Relaxed structures from a DFT study of an adlayer of CH3C on Co/Si-terminated CoSi(100)

They can include metastable forms and reference structures, such as a clean host or a free molecule. Learned potentials proposed many of the starting structures, and made any amorphous part.

A slab (C14Co48H21Si48), relaxed in rev-vdW-DF2 with the first 48 atoms held:
131
Lattice="12.4992 0 0 -3.1248 9.3744 0 0 0 25" pbc="T T F"
Co 0 2.219 6
Co 6.25 2.219 6
Co 3.125 5.344 6
Co 9.374 5.344 6
Co 0 8.469 6
Co 6.25 8.469 6
Si 0.983 0 6.055
Si 7.232 0 6.055
Si 4.107 3.125 6.055
Si 10.357 3.125 6.055
Si 0.983 6.25 6.055
Si 7.232 6.25 6.055
Si 4.687 0.58 6.874
Si 10.937 0.58 6.874
Co 2.468 1.562 6.929
Co 8.718 1.562 6.929
Si 1.562 3.704 6.874
Si 7.812 3.704 6.874
Co -0.657 4.687 6.929
Co 5.593 4.687 6.929
Si -1.562 6.829 6.874
Si 4.687 6.829 6.874
Co 2.468 7.812 6.929
Co 8.718 7.812 6.929
Co 4.687 2.468 8.21
Co 10.937 2.468 8.21
Co 1.562 5.593 8.21
Co 7.812 5.593 8.21
Co -1.562 8.718 8.21
Co 4.687 8.718 8.21
Si 0.58 1.562 8.264
Si 6.829 1.562 8.264
Si 3.704 4.687 8.264
Si 9.954 4.687 8.264
Si 0.58 7.812 8.264
Si 6.829 7.812 8.264
Co 5.344 0 9.139
Co 11.594 0 9.139
Si 3.125 0.983 9.084
Si 9.374 0.983 9.084
Co 2.219 3.125 9.139
Co 8.469 3.125 9.139
Si 0 4.107 9.084
Si 6.25 4.107 9.084
Co -0.906 6.25 9.139
Co 5.344 6.25 9.139
Si 3.125 7.232 9.084
Si 9.374 7.232 9.084
Co -0.003 2.206 10.429
Co 6.264 2.21 10.445
Co 3.13 5.342 10.436
Co 9.374 5.329 10.432
Co 0 8.455 10.424
Si 0.992 0.003 10.466
Si 4.129 3.121 10.454
Si 10.363 3.123 10.472
Si 0.986 6.24 10.452
Si 7.241 6.255 10.462
Co 6.21 8.455 10.472
Si 4.111 9.364 10.518
Si 4.658 0.601 11.277
Si 10.888 0.598 11.291
Co 2.49 1.557 11.295
Si 1.525 3.703 11.286
Si 7.784 3.718 11.304
Co -0.643 4.684 11.291
Co 5.607 4.704 11.293
Si -1.606 6.843 11.286
Si 4.656 6.891 11.298
Co 2.467 7.816 11.306
Co 8.715 7.814 11.283
Co 8.713 1.532 11.372
Co 4.739 2.482 12.64
Co 11.001 2.518 12.644
Co 1.579 5.609 12.627
Co 7.887 5.665 12.636
Co -1.494 8.774 12.629
Si 0.615 1.507 12.726
Si 3.731 4.563 12.677
Si 9.979 4.628 12.718
Si 0.56 7.734 12.712
Si 6.829 7.782 12.749
Si 6.847 1.583 12.812
Co 4.716 8.908 13.178
Co 11.501 0.047 13.386
Co 2.092 3.143 13.42
Co -1.054 6.279 13.417
Co 5.198 6.326 13.404
Si 3.083 7.279 13.42
Co 2.189 9.312 13.45
Co 8.345 3.215 13.458
Si 6.279 4.445 13.511
Si 9.394 7.51 13.521
Si 3.144 1.244 13.559
Si -0.022 4.376 13.566
Si 9.427 1.326 13.674
C 0.129 2.682 14.176
C 6.306 2.777 14.191
C 3.22 5.631 14.151
C 9.487 5.817 14.161
C 0.207 8.931 14.185
C 6.54 8.981 14.266
C 3.51 8.783 14.623
C -0.037 2.195 15.606
C 3.036 5.168 15.586
C 9.314 5.349 15.597
C -0.042 8.446 15.602
H 0.181 1.116 15.702
C 6.034 2.506 15.663
H 3.102 4.069 15.677
H 9.508 4.266 15.706
H 0.236 7.384 15.73
C 6.738 8.492 15.696
H 5.483 1.568 15.812
H 6.438 7.437 15.82
H -1.103 8.547 15.883
H 11.435 2.363 15.973
H 2.056 5.478 15.986
H 8.291 5.543 15.963
H 7.804 8.555 15.973
H 5.434 3.318 16.108
C 3.64 8.635 16.099
H 6.975 2.446 16.236
H 3.813 5.591 16.245
H 0.649 2.729 16.285
H 10.013 5.877 16.269
H 0.544 9.036 16.329
H 4.237 7.758 16.392
H 6.189 9.099 16.43
H 7.252 0.146 16.537
H 2.646 8.539 16.568

A slab (C14Co48H21Si48), relaxed in rev-vdW-DF2 with the first 48 atoms held:
131
Lattice="12.4992 0 0 -3.1248 9.3744 0 0 0 25" pbc="T T F"
Co 0 2.219 6
Co 6.25 2.219 6
Co 3.125 5.344 6
Co 9.374 5.344 6
Co 0 8.469 6
Co 6.25 8.469 6
Si 0.983 0 6.055
Si 7.232 0 6.055
Si 4.107 3.125 6.055
Si 10.357 3.125 6.055
Si 0.983 6.25 6.055
Si 7.232 6.25 6.055
Si 4.687 0.58 6.874
Si 10.937 0.58 6.874
Co 2.468 1.562 6.929
Co 8.718 1.562 6.929
Si 1.562 3.704 6.874
Si 7.812 3.704 6.874
Co -0.657 4.687 6.929
Co 5.593 4.687 6.929
Si -1.562 6.829 6.874
Si 4.687 6.829 6.874
Co 2.468 7.812 6.929
Co 8.718 7.812 6.929
Co 4.687 2.468 8.21
Co 10.937 2.468 8.21
Co 1.562 5.593 8.21
Co 7.812 5.593 8.21
Co -1.562 8.718 8.21
Co 4.687 8.718 8.21
Si 0.58 1.562 8.264
Si 6.829 1.562 8.264
Si 3.704 4.687 8.264
Si 9.954 4.687 8.264
Si 0.58 7.812 8.264
Si 6.829 7.812 8.264
Co 5.344 0 9.139
Co 11.594 0 9.139
Si 3.125 0.983 9.084
Si 9.374 0.983 9.084
Co 2.219 3.125 9.139
Co 8.469 3.125 9.139
Si 0 4.107 9.084
Si 6.25 4.107 9.084
Co -0.906 6.25 9.139
Co 5.344 6.25 9.139
Si 3.125 7.232 9.084
Si 9.374 7.232 9.084
Co 0.003 2.207 10.42
Co 3.117 5.335 10.412
Co 9.363 5.345 10.444
Co 6.252 8.466 10.415
Co 6.247 2.203 10.451
Si 4.11 3.136 10.486
Si 10.347 3.12 10.488
Si 0.973 6.226 10.486
Si 7.239 6.274 10.479
Co -0.034 8.455 10.463
Si 4.106 9.35 10.471
Si -2.146 9.367 10.565
Si 4.641 0.581 11.302
Si 10.932 0.613 11.261
Co 8.724 1.529 11.319
Co 2.482 1.565 11.347
Si 1.544 3.731 11.27
Si 7.793 3.709 11.306
Co -0.639 4.643 11.306
Co 5.622 4.715 11.325
Si -1.576 6.861 11.315
Si 4.67 6.868 11.258
Co 2.487 7.767 11.299
Co 8.765 7.816 11.363
Co 4.7 2.524 12.647
Si 6.806 1.423 12.693
Co 10.927 2.452 12.714
Si 3.752 4.77 12.706
Co 1.599 5.61 12.745
Co 7.821 5.688 12.69
Si 0.553 7.749 12.705
Si 6.904 7.967 12.723
Si 0.647 1.662 12.779
Si 9.925 4.643 12.766
Co 4.699 8.708 12.762
Co -1.592 8.755 12.975
Co -0.946 6.155 13.337
Co 8.369 3.089 13.397
Co 2.158 3.287 13.435
Co 5.397 6.387 13.436
Co 2.102 9.294 13.353
Co 11.599 0.152 13.473
Si 9.234 0.936 13.546
Si -0.173 4.022 13.521
Si 6.224 4.257 13.482
Si 9.456 6.971 13.539
Si 3.002 7.179 13.544
Si 3.103 1.317 13.646
C 6.393 2.577 14.121
C 0.207 8.96 14.178
C 6.879 5.748 14.422
C 10.716 1.443 14.498
C 1.271 4.602 14.47
C 4.476 7.641 14.515
C 9.529 8.441 14.588
C 6.209 2.198 15.579
C 0.363 8.495 15.62
H 6.195 1.105 15.719
C 7.369 5.901 15.825
H -0.083 7.499 15.776
C 10.958 2.018 15.858
C 1.632 4.942 15.881
C 4.779 8.081 15.909
H 1.432 8.409 15.885
H -0.473 2.249 16.016
H 5.261 2.595 15.979
H 10.385 2.949 16.018
H 2.712 5.158 15.974
H 8.312 5.354 16.003
H 5.808 8.472 15.999
C -2.717 8.677 16.04
H 7.557 6.96 16.067
H 0.878 0.28 16.234
H 7.029 2.599 16.201
H 1.083 5.82 16.26
H 4.097 8.869 16.268
H -0.092 9.191 16.339
H 6.618 5.532 16.545
H -2.103 7.893 16.511
H 10.655 1.305 16.646
H 1.404 4.095 16.551
H 4.687 7.229 16.607
H 8.815 8.685 16.574

A slab (C14Co48H21Si48), relaxed in rev-vdW-DF2 with the first 48 atoms held:
131
Lattice="12.4992 0 0 -3.1248 9.3744 0 0 0 25" pbc="T T F"
Co 0 2.219 6
Co 6.25 2.219 6
Co 3.125 5.344 6
Co 9.374 5.344 6
Co 0 8.469 6
Co 6.25 8.469 6
Si 0.983 0 6.055
Si 7.232 0 6.055
Si 4.107 3.125 6.055
Si 10.357 3.125 6.055
Si 0.983 6.25 6.055
Si 7.232 6.25 6.055
Si 4.687 0.58 6.874
Si 10.937 0.58 6.874
Co 2.468 1.562 6.929
Co 8.718 1.562 6.929
Si 1.562 3.704 6.874
Si 7.812 3.704 6.874
Co -0.657 4.687 6.929
Co 5.593 4.687 6.929
Si -1.562 6.829 6.874
Si 4.687 6.829 6.874
Co 2.468 7.812 6.929
Co 8.718 7.812 6.929
Co 4.687 2.468 8.21
Co 10.937 2.468 8.21
Co 1.562 5.593 8.21
Co 7.812 5.593 8.21
Co -1.562 8.718 8.21
Co 4.687 8.718 8.21
Si 0.58 1.562 8.264
Si 6.829 1.562 8.264
Si 3.704 4.687 8.264
Si 9.954 4.687 8.264
Si 0.58 7.812 8.264
Si 6.829 7.812 8.264
Co 5.344 0 9.139
Co 11.594 0 9.139
Si 3.125 0.983 9.084
Si 9.374 0.983 9.084
Co 2.219 3.125 9.139
Co 8.469 3.125 9.139
Si 0 4.107 9.084
Si 6.25 4.107 9.084
Co -0.906 6.25 9.139
Co 5.344 6.25 9.139
Si 3.125 7.232 9.084
Si 9.374 7.232 9.084
Co 0.004 2.205 10.429
Co 6.25 2.217 10.436
Co 3.135 5.332 10.436
Co 9.366 5.329 10.43
Co 6.257 8.447 10.438
Co -0.003 8.459 10.428
Si 4.128 9.357 10.45
Si 0.992 0.001 10.466
Si 4.125 3.139 10.48
Si 10.371 3.126 10.458
Si 7.231 6.242 10.498
Si 0.996 6.255 10.457
Si 4.642 0.598 11.287
Si 10.904 0.583 11.292
Co 2.48 1.565 11.294
Co 8.742 1.556 11.277
Si 1.524 3.714 11.29
Si 7.778 3.719 11.294
Co -0.651 4.687 11.285
Si -1.609 6.84 11.287
Si 4.655 6.832 11.31
Co 2.477 7.816 11.292
Co 8.715 7.803 11.313
Co 5.603 4.706 11.391
Si 6.857 1.442 12.642
Co 11.005 2.511 12.629
Co 1.611 5.64 12.611
Co 4.737 8.728 12.629
Co -1.511 8.757 12.634
Si 0.6 1.49 12.724
Co 4.731 2.506 12.658
Si 3.698 4.615 12.747
Si 9.971 4.614 12.727
Co 7.85 5.615 12.69
Si 0.593 7.755 12.725
Si 6.827 7.728 12.787
Co 5.198 0.043 13.412
Co 11.463 0.039 13.423
Co 8.347 3.147 13.405
Co 2.068 3.156 13.425
Co -1.032 6.287 13.404
Si 9.39 1.256 13.503
Si -0.001 4.383 13.532
Si 3.118 1.263 13.566
Co 5.189 6.244 13.645
Si 3.109 7.53 13.552
Si 9.381 7.511 13.558
Si 6.324 4.265 13.714
C 6.382 2.485 14.121
C 0.105 2.684 14.155
C 3.169 5.833 14.177
C 9.521 5.807 14.16
C 0.094 8.934 14.165
C 6.374 8.957 14.175
C 5.848 5.39 15.075
H 6.55 0.902 15.632
C 6.279 1.97 15.553
C -0.082 2.207 15.586
C 9.432 5.345 15.604
C 2.771 5.38 15.573
C -0.089 8.447 15.593
H 0.06 1.115 15.68
H 9.274 4.254 15.687
H 1.685 5.498 15.72
H 0.06 7.355 15.682
C 6.273 8.642 15.656
H 3.013 4.316 15.75
H 5.255 2.086 15.948
H 6.851 7.74 15.912
H 11.406 2.447 15.957
H 5.23 8.471 15.968
H -1.101 8.677 15.968
H 10.366 5.581 16.144
H 8.613 5.851 16.138
H 6.956 2.528 16.223
H 9.793 0.103 16.26
H 0.645 2.691 16.262
H 0.635 8.931 16.272
H 3.272 5.977 16.352
C 5.825 5.359 16.548
H 5.211 4.499 16.878
H 6.833 5.157 16.95
H 5.435 6.271 17.033

A slab (C16Co48H24Si48), relaxed in rev-vdW-DF2 with the first 48 atoms held:
136
Lattice="12.4992 0 0 -3.1248 9.3744 0 0 0 25" pbc="T T F"
Co 0 2.219 6
Co 6.25 2.219 6
Co 3.125 5.344 6
Co 9.374 5.344 6
Co 0 8.469 6
Co 6.25 8.469 6
Si 0.983 0 6.055
Si 7.232 0 6.055
Si 4.107 3.125 6.055
Si 10.357 3.125 6.055
Si 0.983 6.25 6.055
Si 7.232 6.25 6.055
Si 4.687 0.58 6.874
Si 10.937 0.58 6.874
Co 2.468 1.562 6.929
Co 8.718 1.562 6.929
Si 1.562 3.704 6.874
Si 7.812 3.704 6.874
Co -0.657 4.687 6.929
Co 5.593 4.687 6.929
Si -1.562 6.829 6.874
Si 4.687 6.829 6.874
Co 2.468 7.812 6.929
Co 8.718 7.812 6.929
Co 4.687 2.468 8.21
Co 10.937 2.468 8.21
Co 1.562 5.593 8.21
Co 7.812 5.593 8.21
Co -1.562 8.718 8.21
Co 4.687 8.718 8.21
Si 0.58 1.562 8.264
Si 6.829 1.562 8.264
Si 3.704 4.687 8.264
Si 9.954 4.687 8.264
Si 0.58 7.812 8.264
Si 6.829 7.812 8.264
Co 5.344 0 9.139
Co 11.594 0 9.139
Si 3.125 0.983 9.084
Si 9.374 0.983 9.084
Co 2.219 3.125 9.139
Co 8.469 3.125 9.139
Si 0 4.107 9.084
Si 6.25 4.107 9.084
Co -0.906 6.25 9.139
Co 5.344 6.25 9.139
Si 3.125 7.232 9.084
Si 9.374 7.232 9.084
Co 6.25 2.205 10.409
Co 3.119 5.339 10.448
Co 9.38 5.332 10.421
Co -0.01 8.456 10.409
Si 7.245 0.009 10.535
Co -0.043 2.206 10.468
Si 4.101 3.107 10.454
Si 7.231 6.225 10.459
Si 0.989 6.27 10.486
Co 6.218 8.456 10.485
Si -2.158 9.354 10.475
Si 10.359 3.128 10.551
Si 4.659 0.612 11.244
Si 10.909 0.611 11.324
Co 2.465 1.518 11.288
Si 1.516 3.715 11.295
Si 7.797 3.743 11.252
Co -0.632 4.7 11.344
Co 5.601 4.652 11.293
Si -1.577 6.864 11.261
Si 4.661 6.854 11.327
Co 2.526 7.845 11.343
Co 8.724 7.772 11.303
Co 8.773 1.569 11.389
Si 0.53 1.505 12.707
Si 6.871 1.713 12.703
Co 4.676 2.46 12.702
Si 3.678 4.549 12.676
Co 7.806 5.602 12.726
Co 1.578 5.674 12.651
Si 6.775 7.664 12.675
Si 0.624 7.912 12.696
Co -1.557 8.735 12.738
Si 10.024 4.825 12.768
Co 10.969 2.661 12.994
Co 4.682 8.918 13.02
Co 2.123 3.038 13.328
Co 8.407 9.304 13.345
Co 5.332 0.169 13.441
Co 8.454 3.311 13.45
Co 5.226 6.134 13.378
Co -0.955 6.423 13.429
Si 2.994 0.912 13.503
Si 6.118 4.008 13.485
Si 9.243 7.148 13.498
Si 3.078 7.357 13.512
Si 9.389 1.14 13.604
Si 0.004 4.469 13.667
C 3.268 5.667 14.132
C 6.545 8.793 14.149
C 0.278 2.735 14.183
C 4.422 1.466 14.483
C 7.528 4.612 14.481
C -1.839 7.72 14.484
C 9.729 2.573 14.642
C 3.463 8.79 14.6
C 0.451 2.231 15.611
C 3.044 5.318 15.596
C 6.691 8.405 15.61
H 2.665 4.291 15.724
H -0.113 1.299 15.787
H 1.512 1.994 15.804
H 7.732 8.102 15.822
C 4.693 1.993 15.852
C 7.703 5.063 15.893
H 6.051 7.552 15.88
C -1.481 8.074 15.89
H 5.76 2.245 15.988
H -0.411 8.338 15.976
C 9.997 2.847 16.078
H 4.112 2.9 16.074
H 8.724 5.44 16.084
H 2.306 5.992 16.061
C 3.682 8.94 16.066
H 10.475 3.83 16.244
H 3.982 5.396 16.174
H 6.996 5.857 16.168
H 7.334 0.503 16.317
H -2.067 8.925 16.278
H 6.448 9.236 16.289
H 0.145 2.971 16.364
H 4.246 8.108 16.515
H 4.43 1.245 16.621
H 10.622 2.082 16.561
H 9.04 2.856 16.626
H 7.522 4.227 16.591
H -1.664 7.215 16.559
H 2.706 8.97 16.578

A slab (C16Co48H24Si48), relaxed in rev-vdW-DF2 with the first 48 atoms held:
136
Lattice="12.4992 0 0 -3.1248 9.3744 0 0 0 25" pbc="T T F"
Co 0 2.219 6
Co 6.25 2.219 6
Co 3.125 5.344 6
Co 9.374 5.344 6
Co 0 8.469 6
Co 6.25 8.469 6
Si 0.983 0 6.055
Si 7.232 0 6.055
Si 4.107 3.125 6.055
Si 10.357 3.125 6.055
Si 0.983 6.25 6.055
Si 7.232 6.25 6.055
Si 4.687 0.58 6.874
Si 10.937 0.58 6.874
Co 2.468 1.562 6.929
Co 8.718 1.562 6.929
Si 1.562 3.704 6.874
Si 7.812 3.704 6.874
Co -0.657 4.687 6.929
Co 5.593 4.687 6.929
Si -1.562 6.829 6.874
Si 4.687 6.829 6.874
Co 2.468 7.812 6.929
Co 8.718 7.812 6.929
Co 4.687 2.468 8.21
Co 10.937 2.468 8.21
Co 1.562 5.593 8.21
Co 7.812 5.593 8.21
Co -1.562 8.718 8.21
Co 4.687 8.718 8.21
Si 0.58 1.562 8.264
Si 6.829 1.562 8.264
Si 3.704 4.687 8.264
Si 9.954 4.687 8.264
Si 0.58 7.812 8.264
Si 6.829 7.812 8.264
Co 5.344 0 9.139
Co 11.594 0 9.139
Si 3.125 0.983 9.084
Si 9.374 0.983 9.084
Co 2.219 3.125 9.139
Co 8.469 3.125 9.139
Si 0 4.107 9.084
Si 6.25 4.107 9.084
Co -0.906 6.25 9.139
Co 5.344 6.25 9.139
Si 3.125 7.232 9.084
Si 9.374 7.232 9.084
Co 6.264 2.205 10.425
Si 4.12 3.105 10.45
Co 3.135 5.333 10.406
Co 9.379 5.362 10.383
Si 7.248 6.256 10.444
Co -0.026 8.446 10.447
Co 6.269 8.478 10.442
Si 7.247 0.006 10.455
Co -0.036 2.203 10.453
Si 0.984 6.225 10.476
Si -2.153 9.346 10.539
Si 10.343 3.198 10.576
Si 4.643 0.575 11.275
Si 10.93 0.604 11.328
Co 2.47 1.535 11.294
Si 1.548 3.703 11.258
Si 7.824 3.733 11.277
Co 5.59 4.679 11.252
Si -1.568 6.783 11.339
Si 4.648 6.837 11.275
Co 2.478 7.801 11.275
Co 8.723 1.577 11.355
Co -0.598 4.665 11.36
Co 8.757 7.777 11.385
Co 4.727 2.485 12.605
Co 1.645 5.577 12.608
Co 7.658 5.572 12.627
Co 4.72 8.745 12.607
Si 6.831 1.505 12.716
Si 3.73 4.619 12.661
Si 0.619 7.708 12.701
Si 6.835 7.688 12.671
Si 0.586 1.665 12.785
Co 10.974 2.585 12.764
Co -1.55 8.702 12.797
Co 5.222 0.016 13.388
Co 2.181 3.158 13.386
Co -0.843 6.17 13.432
Co 5.158 6.255 13.407
Si 9.46 6.617 13.44
Co 11.616 0.052 13.47
Si 9.357 1.148 13.48
Si 3.107 1.219 13.531
Co 8.335 3.277 13.462
Si 6.099 4.302 13.517
Si 3.111 7.472 13.527
Si 0.195 4.08 13.67
C 3.244 5.769 14.145
C 6.407 8.822 14.088
C 6.377 2.646 14.18
Si 10.266 4.327 14.232
C 9.741 8.224 14.223
C 0.182 8.894 14.152
C 8.544 5.072 14.377
C 9.878 2.508 14.59
C -0.732 4.893 15.055
H 11.887 0.523 15.173
C -2.975 9.05 15.428
H 5.853 7.217 15.464
C 6.091 8.3 15.482
C 6.183 2.141 15.596
C 3.167 5.268 15.577
C 0.234 8.489 15.618
H 1.023 0.268 15.742
H 6.353 1.051 15.671
H 3.739 4.333 15.707
C 8.013 5.335 15.787
H 1.072 7.793 15.791
H 2.132 5.062 15.884
H 6.928 5.145 15.885
H 5.217 8.814 15.917
C 10.211 2.205 16.05
H 5.165 2.344 15.967
H -0.679 7.983 15.958
H 8.177 6.381 16.095
H 6.932 8.417 16.185
H 10.085 1.146 16.315
H 11.245 2.5 16.291
H 6.894 2.631 16.284
H 3.583 6.01 16.282
H 9.073 8.527 16.288
H 0.4 9.363 16.27
H 8.529 4.702 16.531
C -0.463 5.297 16.478
H 0.448 5.9 16.599
H 9.555 2.784 16.723
H -1.296 5.893 16.893
H -0.35 4.41 17.128

A slab (C16Co48H24Si48), relaxed in rev-vdW-DF2 with the first 48 atoms held:
136
Lattice="12.4992 0 0 -3.1248 9.3744 0 0 0 25" pbc="T T F"
Co 0 2.219 6
Co 6.25 2.219 6
Co 3.125 5.344 6
Co 9.374 5.344 6
Co 0 8.469 6
Co 6.25 8.469 6
Si 0.983 0 6.055
Si 7.232 0 6.055
Si 4.107 3.125 6.055
Si 10.357 3.125 6.055
Si 0.983 6.25 6.055
Si 7.232 6.25 6.055
Si 4.687 0.58 6.874
Si 10.937 0.58 6.874
Co 2.468 1.562 6.929
Co 8.718 1.562 6.929
Si 1.562 3.704 6.874
Si 7.812 3.704 6.874
Co -0.657 4.687 6.929
Co 5.593 4.687 6.929
Si -1.562 6.829 6.874
Si 4.687 6.829 6.874
Co 2.468 7.812 6.929
Co 8.718 7.812 6.929
Co 4.687 2.468 8.21
Co 10.937 2.468 8.21
Co 1.562 5.593 8.21
Co 7.812 5.593 8.21
Co -1.562 8.718 8.21
Co 4.687 8.718 8.21
Si 0.58 1.562 8.264
Si 6.829 1.562 8.264
Si 3.704 4.687 8.264
Si 9.954 4.687 8.264
Si 0.58 7.812 8.264
Si 6.829 7.812 8.264
Co 5.344 0 9.139
Co 11.594 0 9.139
Si 3.125 0.983 9.084
Si 9.374 0.983 9.084
Co 2.219 3.125 9.139
Co 8.469 3.125 9.139
Si 0 4.107 9.084
Si 6.25 4.107 9.084
Co -0.906 6.25 9.139
Co 5.344 6.25 9.139
Si 3.125 7.232 9.084
Si 9.374 7.232 9.084
Co -0.005 2.22 10.44
Co 6.245 2.205 10.429
Co 9.365 5.315 10.409
Co -0.001 8.456 10.404
Si -2.151 9.356 10.441
Si 7.237 0.028 10.532
Si 4.106 3.117 10.493
Si 10.356 3.137 10.484
Co 3.095 5.349 10.495
Si 7.227 6.209 10.471
Si 1.003 6.261 10.54
Co 6.232 8.466 10.454
Si -1.583 6.838 11.237
Si 10.898 0.589 11.291
Si 4.651 0.653 11.264
Co 2.459 1.545 11.266
Si 1.553 3.747 11.33
Si 7.788 3.71 11.288
Co -0.6 4.716 11.325
Co 5.609 4.651 11.31
Si 4.667 6.852 11.318
Co 8.739 7.75 11.275
Co 8.713 1.572 11.368
Co 2.52 7.852 11.388
Co 10.991 2.549 12.635
Si 0.568 1.427 12.656
Si 10.019 4.756 12.707
Si 6.875 7.691 12.679
Si 0.589 7.942 12.688
Co -1.617 8.669 12.676
Co 4.69 2.557 12.779
Si 3.655 4.675 12.76
Co 7.84 5.571 12.753
Co 4.89 8.792 12.778
Si 6.913 1.607 13.023
Co 1.629 5.861 13.113
Co 8.421 9.267 13.309
Co 5.09 0.185 13.442
Si 2.918 0.841 13.413
Co 2.157 3.032 13.382
Co 8.449 3.248 13.446
Co 5.295 6.197 13.364
Co -0.888 6.377 13.441
Si 6.132 4.062 13.538
Si 0.035 4.241 13.464
Si 9.275 7.116 13.508
Si 9.467 1.296 13.614
Si 3.164 7.673 13.626
C 0.187 2.559 14.113
C 6.603 8.939 14.143
C 3.45 5.966 14.228
C 6.838 0.06 14.313
C 4.178 1.653 14.444
C 7.589 4.546 14.512
C -1.805 7.683 14.484
C 0.4 5.68 14.607
C -0.056 2.19 15.566
C 6.709 8.367 15.554
H -0.361 1.136 15.678
C 3.626 5.561 15.685
H 7.679 7.857 15.676
C 7.155 0.252 15.78
H 5.932 7.612 15.762
C -1.506 8.223 15.842
C 4.32 2.018 15.889
H 3.163 4.588 15.901
C 7.973 4.897 15.912
H 4.699 5.455 15.93
H -0.442 8.506 15.941
H 7.995 0.943 15.958
H -0.859 2.805 16.007
H 9.038 5.189 15.98
H 5.269 2.542 16.102
C 0.552 5.738 16.087
H -2.107 9.111 16.084
H 0.852 2.336 16.178
H 3.507 2.685 16.218
H 6.281 0.676 16.29
H 7.371 5.724 16.325
H 4.252 8.676 16.29
H 6.648 9.14 16.333
H 3.207 6.3 16.384
H 0.984 6.701 16.414
H 4.267 1.124 16.535
H 1.188 4.936 16.49
H 7.829 4.024 16.573
H -0.436 5.641 16.568
H -1.72 7.466 16.617

A slab (C16Co48H24Si48), relaxed in rev-vdW-DF2 with the first 48 atoms held:
136
Lattice="12.4992 0 0 -3.1248 9.3744 0 0 0 25" pbc="T T F"
Co 0 2.219 6
Co 6.25 2.219 6
Co 3.125 5.344 6
Co 9.374 5.344 6
Co 0 8.469 6
Co 6.25 8.469 6
Si 0.983 0 6.055
Si 7.232 0 6.055
Si 4.107 3.125 6.055
Si 10.357 3.125 6.055
Si 0.983 6.25 6.055
Si 7.232 6.25 6.055
Si 4.687 0.58 6.874
Si 10.937 0.58 6.874
Co 2.468 1.562 6.929
Co 8.718 1.562 6.929
Si 1.562 3.704 6.874
Si 7.812 3.704 6.874
Co -0.657 4.687 6.929
Co 5.593 4.687 6.929
Si -1.562 6.829 6.874
Si 4.687 6.829 6.874
Co 2.468 7.812 6.929
Co 8.718 7.812 6.929
Co 4.687 2.468 8.21
Co 10.937 2.468 8.21
Co 1.562 5.593 8.21
Co 7.812 5.593 8.21
Co -1.562 8.718 8.21
Co 4.687 8.718 8.21
Si 0.58 1.562 8.264
Si 6.829 1.562 8.264
Si 3.704 4.687 8.264
Si 9.954 4.687 8.264
Si 0.58 7.812 8.264
Si 6.829 7.812 8.264
Co 5.344 0 9.139
Co 11.594 0 9.139
Si 3.125 0.983 9.084
Si 9.374 0.983 9.084
Co 2.219 3.125 9.139
Co 8.469 3.125 9.139
Si 0 4.107 9.084
Si 6.25 4.107 9.084
Co -0.906 6.25 9.139
Co 5.344 6.25 9.139
Si 3.125 7.232 9.084
Si 9.374 7.232 9.084
Co 0 2.204 10.414
Co 3.126 5.329 10.414
Co 9.356 5.353 10.439
Co 6.255 8.463 10.415
Co 6.215 2.2 10.476
Si 4.109 3.119 10.546
Si 10.343 3.13 10.477
Si 0.98 6.223 10.46
Si 7.232 6.273 10.49
Co -0.029 8.463 10.466
Si 4.105 9.347 10.459
Si -2.145 9.371 10.556
Si 4.654 0.611 11.315
Si 10.93 0.615 11.254
Co 8.714 1.531 11.298
Si 1.54 3.735 11.254
Si 7.785 3.724 11.301
Co -0.651 4.656 11.289
Si -1.583 6.871 11.306
Si 4.68 6.865 11.255
Co 2.487 7.773 11.289
Co 2.513 1.564 11.387
Co 5.624 4.685 11.371
Co 8.769 7.829 11.364
Si 0.571 7.683 12.649
Si 6.786 1.43 12.669
Si 0.618 1.694 12.719
Co 10.936 2.477 12.684
Si 3.753 4.836 12.711
Co 1.579 5.597 12.716
Co 7.795 5.718 12.697
Si 6.907 7.964 12.727
Co 4.695 8.731 12.732
Si 9.921 4.679 12.755
Co 4.681 2.667 13.035
Co -1.643 8.785 12.994
Co 8.429 3.098 13.344
Co -0.971 6.179 13.336
Co 2.114 9.289 13.345
Co 5.371 6.426 13.438
Co 11.577 0.189 13.473
Si 9.255 0.921 13.49
Co 2.201 3.302 13.453
Si -0.176 4.048 13.506
Si 3.023 7.151 13.502
Si 3.068 1.102 13.581
Si 6.288 4.278 13.589
Si 9.428 6.979 13.571
C 6.568 2.56 14.145
C 0.216 8.762 14.148
C 10.674 1.508 14.472
C 1.271 4.601 14.473
C 6.797 5.753 14.51
C 4.454 7.709 14.493
C 3.468 2.535 14.63
C 9.501 8.476 14.589
C 6.734 2.134 15.594
C 0.359 8.38 15.613
H 6.104 1.267 15.846
H 7.779 1.833 15.784
C 10.907 2.087 15.832
H 1.401 8.096 15.838
C 1.473 5.062 15.878
C 7.322 6.026 15.879
H -0.274 7.52 15.877
C 4.711 8.13 15.903
H -0.522 2.3 16.004
H 10.352 3.031 15.979
H 2.498 5.438 16.048
H 7.554 7.091 16.039
H 5.72 8.566 16.021
C -2.731 8.751 16.035
C 3.728 2.774 16.077
H 8.243 5.452 16.094
H 0.93 0.328 16.19
H 0.771 5.858 16.163
H 6.499 2.946 16.299
H 4.201 3.756 16.262
H 3.984 8.87 16.268
H 0.091 9.209 16.285
H 4.362 2.006 16.543
H -2.17 7.949 16.54
H 10.58 1.386 16.622
H 2.773 2.767 16.626
H 1.304 4.228 16.582
H 6.57 5.74 16.637
H 4.652 7.256 16.576
H 8.805 8.844 16.566
